Relaxed structures from a DFT study of [AlMe2(OiPr)]2 adsorbed on bare Cu(111)

They can include metastable forms and reference structures, such as a clean host or a free molecule. Learned potentials proposed many of the starting structures, and made any amorphous part.

The free adsorbate (Al2C10H26O2), relaxed in vdW-DF2:
40
Al2C10H26O2
Al -1.274 -0.535 0.369
C -2.87 -0.042 -0.687
H -3.316 -0.916 -1.177
H -3.663 0.404 -0.076
H -2.632 0.677 -1.479
C -1.398 -1.752 1.922
H -1.84 -2.722 1.666
H -2.024 -1.33 2.716
H -0.416 -1.953 2.365
C 0.615 3.082 1.671
C -0.617 2.301 1.201
C -1.654 2.137 2.318
O -0.199 0.972 0.725
H 1.107 2.558 2.494
H 1.335 3.217 0.862
H 0.317 4.074 2.019
H -1.076 2.818 0.35
H -1.224 1.586 3.159
H -2.539 1.604 1.967
H -1.977 3.118 2.674
Al 1.275 0.534 -0.367
C 2.871 0.042 0.689
H 3.316 0.916 1.179
H 3.664 -0.403 0.078
H 2.634 -0.678 1.481
C 1.399 1.751 -1.92
H 1.844 2.719 -1.666
H 2.021 1.326 -2.716
H 0.416 1.955 -2.361
C -0.616 -3.08 -1.675
C 0.617 -2.302 -1.202
C 1.655 -2.136 -2.318
O 0.2 -0.973 -0.723
H -1.107 -2.553 -2.497
H -1.337 -3.216 -0.867
H -0.319 -4.071 -2.026
H 1.073 -2.822 -0.351
H 1.227 -1.583 -3.157
H 2.541 -1.606 -1.964
H 1.976 -3.117 -2.676
